Relaxed crystal structures

LaPd2 (Fd-3m), relaxed in PBE:
{"group": "Fd-3m", "origin": 2, "cell": {"a": 7.884}, "sites": [["La", "8a", 0.125, 0.125, 0.125], ["Pd", "16d", 0.5, 0.5, 0.5]]}

YAu2 (Fd-3m), relaxed in PBE:
{"group": "Fd-3m", "origin": 2, "cell": {"a": 8.002}, "sites": [["Y", "8a", 0.125, 0.125, 0.125], ["Au", "16d", 0.5, 0.5, 0.5]]}

CaAu2 (Fd-3m), relaxed in PBE:
{"group": "Fd-3m", "origin": 2, "cell": {"a": 8.062}, "sites": [["Ca", "8a", 0.125, 0.125, 0.125], ["Au", "16d", 0.5, 0.5, 0.5]]}
